Relaxed structures from a DFT study of interstitial C near the interface of SiO2 on the polar faces of 4H-SiC

They can include metastable forms and reference structures, such as a clean host or a free molecule. Learned potentials proposed many of the starting structures, and made any amorphous part.

A periodic cell (C183H16O126Si240, charge -2), relaxed in HSE06:
565
Lattice="10.6704 11.089 0 -11.524 11.089 0 -0.8096 0.6209 25.9901" pbc="T T T"
C 4.042 4.651 0.499
C 3.626 15.722 0.549
C -7.936 7.635 0.648
C 3.119 7.652 0.621
C 0.944 5.305 0.732
C -4.953 6.869 0.732
C 6.112 6.913 0.703
C -2.832 9.047 0.73
C 8.245 9.071 0.704
C 5.234 9.932 0.702
C -6.595 12.734 0.668
C 0.527 16.403 0.744
C 1.873 2.395 0.775
C -1.105 3.059 0.808
C -1.929 6.074 0.826
C 0.161 8.308 0.832
C -5.801 9.829 0.797
C -8.787 10.576 0.773
C 2.285 10.569 0.84
C -0.7 11.233 0.813
C 10.411 11.221 0.785
C -3.584 12.161 0.761
C 7.498 12.168 0.767
C 4.467 12.758 0.803
C 1.45 13.481 0.802
C -1.532 14.161 0.81
C -4.515 15.011 0.798
C 6.589 14.988 0.837
C -2.363 17.188 0.802
C -0.258 19.398 0.82
Si 2.728 5.881 1.158
Si 6.963 10.369 1.241
Si -7.909 14.006 1.235
Si 2.323 16.938 1.179
Si -6.229 8.093 1.347
Si 4.824 8.189 1.278
Si -4.072 10.344 1.283
Si 3.198 13.985 1.283
Si 5.29 16.22 1.326
Si -5.812 16.262 1.291
Si -3.704 18.45 1.335
Si 0.584 3.589 1.397
Si -2.382 4.326 1.415
Si -0.243 6.602 1.442
Si -3.256 7.334 1.364
Si 1.873 8.859 1.363
Si -1.126 9.528 1.397
Si -7.071 11.056 1.375
Si 3.987 11.082 1.42
Si -10.08 11.765 1.391
Si 1.021 11.756 1.401
Si -4.942 13.292 1.375
Si 6.109 13.278 1.412
Si 0.171 14.673 1.398
Si -2.804 15.435 1.395
Si -0.67 17.691 1.442
Si 1.457 19.919 1.352
Si -1.57 20.608 1.381
Si -1.905 12.473 1.52
Si 9.175 12.466 1.515
C 2.733 5.86 3.123
C 2.308 16.948 3.143
C -6.232 8.086 3.233
C 4.856 8.112 3.196
C -4.076 10.329 3.206
C 7.006 10.334 3.192
C -7.917 14.003 3.167
C 3.165 14.014 3.225
C -5.816 16.226 3.196
C 5.286 16.215 3.23
C -3.669 18.431 3.228
C 1.465 19.91 3.242
C 0.605 3.62 3.278
C -2.372 4.371 3.29
C -0.235 6.584 3.301
C -3.233 7.332 3.251
C 1.887 8.816 3.261
C -1.111 9.537 3.284
C -7.074 11.05 3.254
C 4.007 11.059 3.32
C -10.067 11.771 3.272
C 1.022 11.78 3.299
C -4.947 13.263 3.258
C 6.159 13.26 3.3
C 0.174 14.716 3.284
C -2.806 15.469 3.272
C -0.666 17.678 3.298
C -1.543 20.627 3.267
C -1.942 12.499 3.357
C 9.16 12.491 3.352
Si 2.328 4.145 3.818
Si 4.431 6.379 3.802
Si -4.517 8.586 3.842
Si 6.565 8.599 3.82
Si -6.231 14.502 3.844
Si 1.897 15.231 3.845
Si -4.105 16.709 3.847
Si 4.005 17.441 3.836
Si 0.194 1.907 3.927
Si -0.665 4.859 3.9
Si -3.674 5.606 3.868
Si 1.483 7.09 3.855
Si -1.527 7.82 3.896
Si -7.503 9.32 3.87
Si 3.587 9.333 3.879
Si 0.609 10.046 3.893
Si -2.383 10.768 3.909
Si 8.696 10.764 3.896
Si -5.364 11.535 3.868
Si 5.717 11.534 3.883
Si -8.352 12.284 3.858
Si 2.737 12.29 3.891
Si -0.23 13.001 3.937
Si -3.24 13.744 3.898
Si 7.855 13.736 3.913
Si 4.86 14.487 3.873
Si -1.095 15.949 3.896
Si 1.056 18.174 3.853
Si -1.964 18.91 3.884
Si 0.174 21.129 3.881
C 2.333 4.139 5.735
C 4.44 6.362 5.72
C -4.518 8.578 5.745
C 6.575 8.58 5.733
C -6.224 14.487 5.747
C -4.096 16.701 5.745
C 4.013 17.446 5.744
C 0.191 1.908 5.803
C -0.664 4.862 5.781
C -3.666 5.608 5.763
C 1.481 7.083 5.756
C -1.523 7.819 5.782
C -7.501 9.317 5.767
C 3.593 9.313 5.781
C 0.609 10.043 5.794
C -2.386 10.768 5.792
C 8.71 10.766 5.785
C -5.365 11.519 5.762
C 5.733 11.518 5.781
C -8.35 12.275 5.763
C 2.739 12.279 5.797
C -0.242 13.003 5.815
C -3.241 13.738 5.781
C 7.863 13.734 5.795
C 4.872 14.484 5.775
C 1.898 15.233 5.76
C -1.096 15.954 5.779
C 1.054 18.177 5.753
C -1.954 18.91 5.771
C 0.183 21.131 5.779
Si 0.631 3.641 6.378
Si -2.378 4.373 6.38
Si 2.753 5.859 6.376
Si -0.225 6.59 6.373
Si -3.242 7.339 6.366
Si -6.223 8.078 6.373
Si 4.872 8.082 6.368
Si 1.896 8.809 6.394
Si -1.096 9.544 6.403
Si -4.092 10.29 6.398
Si 7.001 10.289 6.397
Si -7.07 11.039 6.389
Si 4.023 11.038 6.398
Si -10.052 11.769 6.401
Si 1.041 11.772 6.416
Si -1.957 12.499 6.39
Si 9.141 12.494 6.388
Si -4.951 13.242 6.376
Si 6.148 13.237 6.388
Si -7.922 13.996 6.382
Si 3.17 13.996 6.403
Si 0.199 14.733 6.39
Si -2.81 15.467 6.371
Si -5.809 16.219 6.351
Si 5.29 16.212 6.37
Si 2.322 16.947 6.39
Si -0.656 17.681 6.368
Si -3.675 18.433 6.355
Si 1.469 19.899 6.388
Si -1.527 20.633 6.394
C -3.243 7.343 8.244
C -5.806 16.213 8.24
C -0.646 17.681 8.248
C -3.67 18.432 8.236
C 0.639 3.638 8.259
C -2.373 4.368 8.26
C -5.379 5.124 8.256
C 2.754 5.852 8.279
C -0.219 6.592 8.252
C -6.218 8.075 8.271
C 4.881 8.073 8.268
C -9.196 8.807 8.281
C 1.898 8.806 8.288
C -1.094 9.545 8.291
C -4.091 10.29 8.292
C 7.008 10.287 8.294
C -7.069 11.031 8.288
C 4.027 11.03 8.3
C -10.05 11.768 8.293
C 1.041 11.77 8.308
C -1.957 12.49 8.265
C 9.144 12.487 8.263
C -4.951 13.226 8.261
C 6.147 13.225 8.273
C -7.917 13.985 8.284
C 3.178 13.987 8.304
C 0.208 14.728 8.27
C -2.801 15.458 8.253
C 2.325 16.943 8.291
C -1.519 20.633 8.283
Si -1.062 3.113 8.847
Si -1.94 6.125 8.826
Si -4.54 14.958 8.831
Si 6.558 14.956 8.84
Si -2.368 17.214 8.821
Si 1.048 5.356 8.906
Si -4.939 6.841 8.891
Si -7.914 7.575 8.918
Si 3.183 7.576 8.913
Si 0.192 8.31 8.902
Si -2.807 9.055 8.904
Si -5.795 9.793 8.921
Si 5.302 9.793 8.922
Si -8.771 10.531 8.912
Si 2.324 10.532 8.92
Si -11.767 11.274 8.905
Si -0.673 11.276 8.913
Si -3.657 12.017 8.916
Si 7.441 12.014 8.917
Si 4.448 12.75 8.946
Si -6.648 12.75 8.935
Si -9.619 13.499 8.919
Si 1.475 13.5 8.932
Si -1.491 14.204 8.851
Si -7.496 15.708 8.911
Si 3.6 15.707 8.925
Si 0.619 16.445 8.914
Si -5.366 17.931 8.884
Si -0.235 19.399 8.898
Si -3.234 20.143 8.9
C -1.046 3.097 10.708
C -1.937 6.126 10.674
C -1.475 14.186 10.713
C -4.544 14.942 10.682
C 6.553 14.941 10.69
C -2.364 17.215 10.671
C 1.05 5.348 10.816
C -4.934 6.835 10.787
C -7.906 7.572 10.824
C 3.191 7.573 10.82
C 0.19 8.3 10.793
C -2.805 9.05 10.799
C -5.79 9.788 10.825
C 5.307 9.789 10.828
C -8.77 10.528 10.8
C 2.323 10.529 10.809
C -11.766 11.278 10.797
C -0.673 11.279 10.806
C -3.649 12.017 10.827
C 7.45 12.016 10.828
C -9.618 13.503 10.826
C 1.477 13.504 10.839
C -7.488 15.703 10.819
C 3.608 15.704 10.832
C 0.622 16.436 10.824
C -5.361 17.924 10.782
C -0.234 19.388 10.79
C -3.23 20.138 10.795
C -6.647 12.744 10.865
C 4.45 12.744 10.876
Si -2.367 4.358 11.088
Si -2.795 15.448 11.088
Si 0.602 3.627 11.448
Si -5.328 5.097 11.389
Si 2.763 5.849 11.447
Si -0.26 6.565 11.392
Si -3.217 7.303 11.385
Si -9.202 8.803 11.415
Si 1.894 8.803 11.416
Si -1.087 9.547 11.395
Si -4.079 10.284 11.437
Si 7.019 10.283 11.436
Si -10.052 11.768 11.399
Si 1.041 11.769 11.411
Si -4.922 13.258 11.446
Si -5.755 16.187 11.381
Si -0.687 17.654 11.393
Si -3.644 18.392 11.381
Si -1.512 20.635 11.39
Si -1.511 1.429 11.451
Si -6.197 8.064 11.461
Si 4.899 8.065 11.46
Si -7.076 11.002 11.474
Si 4.018 11.002 11.48
Si -1.941 12.519 11.456
Si 6.177 13.257 11.451
Si -7.925 13.995 11.492
Si 3.171 13.994 11.505
Si 0.173 14.715 11.46
Si 2.335 16.937 11.457
C -2.357 4.337 12.812
C -2.786 15.428 12.812
C -5.278 5.08 13.267
C -0.284 6.531 13.292
C -3.195 7.267 13.279
C -9.218 8.796 13.29
C 1.877 8.795 13.29
C -1.082 9.557 13.264
C -4.075 10.278 13.325
C 7.024 10.278 13.323
C -10.042 11.766 13.254
C 1.049 11.766 13.268
C -5.706 16.17 13.26
C -0.711 17.62 13.293
C -3.623 18.358 13.276
C -1.506 20.647 13.259
C -1.51 1.452 13.431
C 0.566 3.628 13.399
C 2.786 5.86 13.352
C -6.174 8.053 13.401
C 4.921 8.056 13.402
C -7.074 10.979 13.396
C 4.019 10.98 13.402
C -1.942 12.541 13.435
C -4.903 13.267 13.377
C 6.196 13.265 13.383
C 0.135 14.715 13.416
C 2.358 16.948 13.363
C -7.94 14.01 13.454
C 3.155 14.01 13.469
Si -0.902 4.792 13.837
Si -3.457 5.435 13.787
Si -1.5 7.812 13.839
Si -1.332 15.882 13.841
Si -3.887 16.526 13.784
Si -1.927 18.902 13.835
Si -2.739 2.881 13.871
Si -6.539 6.296 13.921
Si 4.557 6.298 13.914
Si 1.421 7.071 13.888
Si -10.477 10.047 13.875
Si 0.617 10.044 13.881
Si -2.368 10.772 13.93
Si 8.731 10.772 13.927
Si -3.17 13.971 13.871
Si 0.994 18.161 13.894
Si 0.234 1.874 13.976
Si 2.25 4.196 14.028
Si -4.43 8.524 13.956
Si 6.667 8.525 13.954
Si -7.537 9.212 14.024
Si 3.555 9.215 14.028
Si -5.351 11.517 13.958
Si 5.745 11.514 13.959
Si -8.358 12.234 13.951
Si 2.733 12.233 13.967
Si -0.201 12.959 13.999
Si -6.175 14.504 13.952
Si 4.924 14.502 13.959
Si 1.819 15.285 14.046
C -2.374 4.408 15.127
C -2.808 15.498 15.128
H 1.26 7.138 15.336
H 0.831 18.235 15.341
O -6.292 6.157 15.549
O 4.803 6.157 15.541
O -1.554 7.935 15.469
O -10.424 10.214 15.519
O 0.667 10.203 15.526
O -1.978 19.025 15.464
O 0.463 1.665 15.631
O 2.003 4.477 15.644
O -4.1 8.554 15.585
O 7 8.552 15.584
O -7.754 8.922 15.64
O 3.321 8.936 15.643
O -2.362 10.502 15.559
O 8.741 10.501 15.556
O -5.449 11.519 15.574
O 5.647 11.502 15.573
O -8.555 12.104 15.581
O 2.524 12.103 15.596
O -6.009 14.714 15.581
O 5.098 14.715 15.586
O 0.007 12.735 15.658
O 1.566 15.565 15.663
Si -2.605 8.991 16.124
Si -3.028 20.079 16.121
H -2.391 4.45 16.212
Si -9.979 11.626 16.21
Si 1.103 11.614 16.227
H -2.827 15.537 16.213
Si -6.33 16 16.51
Si 4.77 15.996 16.517
H -0.644 1.835 16.953
Si 2.408 5.129 17.078
O 2.446 6.742 17.071
Si -7.989 8.221 17.097
Si 3.092 8.233 17.101
Si -5.284 11.813 17.138
Si 5.824 11.809 17.134
H -1.11 12.841 17.073
Si 1.983 16.207 17.101
O 2.029 17.823 17.082
O -4.053 12.835 17.319
O 7.059 12.833 17.284
O 3.464 15.648 17.396
O -7.636 15.661 17.394
O -5.24 16.351 17.642
O -4.819 5.263 17.653
O 4.566 8.154 17.743
O -2.337 8.922 17.689
O -6.616 12.526 17.733
O 4.492 12.523 17.723
O -2.754 20.001 17.684
O -1.012 1.596 17.813
O -6.532 8.156 17.777
O -5.014 10.379 17.848
O 6.1 10.375 17.848
O -9.85 11.473 17.808
O 1.222 11.453 17.825
O -1.487 12.604 17.93
O -8.966 9.087 18.044
O 2.11 9.076 18.069
O 1.512 4.571 18.298
Si 8.245 13.228 18.309
O 1.105 15.657 18.338
Si -2.895 13.204 18.385
O -2.373 3.761 18.469
O -2.796 14.827 18.513
Si -5.503 9.046 18.633
Si 5.594 9.035 18.612
O -2.14 6.451 18.695
O -2.558 17.527 18.7
Si -2.69 7.959 18.935
Si -9.586 10.295 18.919
Si -3.115 19.037 18.927
O -4.301 8.054 19.047
Si 1.496 10.289 18.956
O -4.726 19.126 19.024
Si -6.955 13.285 19.127
Si 4.147 13.257 19.131
Si -5.205 4.994 19.249
O 2.585 13.647 19.233
O -8.516 13.672 19.229
Si -5.625 16.106 19.24
O 5.075 14.53 19.391
O -6.029 14.554 19.395
Si -2.385 5.038 19.465
Si -2.803 16.122 19.487
Si 1.901 3.684 19.613
Si 1.486 14.746 19.647
O -0.318 21.026 19.609
O 0.095 9.969 19.683
O 7.904 12.468 19.683
H -6.671 17.005 19.717
H 4.416 16.976 19.731
O -3.319 12.483 19.767
O 4.84 9.498 19.937
O -6.23 9.54 19.971
O 0.553 2.968 20.138
O -3.856 5.189 20.119
O -4.283 16.286 20.123
O -8.569 10.647 20.15
O 2.53 10.633 20.166
O 0.118 14.051 20.158
O -2.022 8.549 20.26
O -6.554 12.237 20.276
O 4.563 12.191 20.252
O -2.446 19.634 20.253
O -1.286 4.801 20.613
O -1.71 15.895 20.643
Si -7.021 10.749 20.668
Si 4.086 10.713 20.671
O 2.458 4.622 20.833
Si -0.976 9.629 20.849
Si -1.363 20.698 20.798
O 2.053 15.65 20.883
Si 8.345 12.18 21.204
Si -0.481 3.548 21.257
O -1.836 10.916 21.322
Si -2.825 12.2 21.278
Si -0.909 14.631 21.284
O -2.153 22.013 21.286
O -1.499 2.399 21.697
O 1.034 6.621 21.729
O -1.962 13.5 21.709
O 0.724 17.666 21.831
O 6.999 11.929 22.031
O -0.57 19.996 22.019
Si 1.676 5.191 22.144
O -0.234 8.925 22.098
O 4.618 10.589 22.185
O -6.551 10.659 22.212
O -4.167 12.001 22.18
Si 1.303 16.195 22.225
O 0.452 4.144 22.452
O 0.015 15.215 22.485
Si 0.183 7.526 22.776
Si -0.164 18.633 22.772
Si 5.69 11.584 22.955
Si -5.45 11.513 23.066
O -1.165 6.705 23.195
O -1.52 17.841 23.211
O 4.886 12.846 23.448
O 2.577 5.404 23.459
O 2.206 16.345 23.543
O -6.298 12.635 23.828
O -2.32 4.446 24.127
O 1.123 7.625 24.086
O 1.889 9.93 24.109
O -2.721 15.562 24.139
O 0.764 18.951 24.061
O 6.33 10.813 24.218
O -1.427 2.014 24.337
O -7.142 8.211 24.298
O 3.842 8.204 24.281
O -4.416 8.257 24.335
O 6.597 8.334 24.294
O -8.754 10.108 24.348
O -4.879 10.664 24.296
O -11.089 11.331 24.346
O 2.245 12.759 24.283
O -1.848 13.114 24.337
O -7.309 14.801 24.28
O -6.466 17.14 24.314
O -6.019 5.981 24.352
O -2.318 10.377 24.403
O -8.864 12.682 24.386
O -2.733 21.406 24.39
Si -1.546 5.845 24.5
H 4.107 10.46 24.523
O 0.112 11.469 24.508
O 3.935 14.649 24.539
Si -1.947 16.968 24.499
Si -7.825 16.268 24.607
Si 2.309 8.533 24.739
Si 3.354 16.087 24.68
Si 5.248 7.584 24.829
Si -8.643 8.557 24.79
Si 7.314 9.73 24.834
Si 3.831 12.971 24.796
Si -7.41 13.297 24.772
Si -5.778 7.5 24.853
Si -3.735 9.684 24.863
Si -9.593 11.343 24.922
Si 9.626 11.635 24.912
Si -1.381 11.666 24.936
Si 1.779 11.335 24.956
Si -2.364 3.12 25.079
Si -2.76 14.216 25.08
O -0.151 5.602 25.328
C 3.889 11.125 25.343
O -0.546 16.766 25.325
O -2.554 6.762 25.382
O -4.14 13.284 25.381
O 6.941 13.29 25.388
O -2.983 17.884 25.356
H 0.975 3.025 25.672
H -0.655 8.906 25.726
H -6.636 10.454 25.694
H 0.608 14.076 25.694
H -5.29 15.606 25.695
H 5.791 15.557 25.735
H -1.092 19.972 25.716
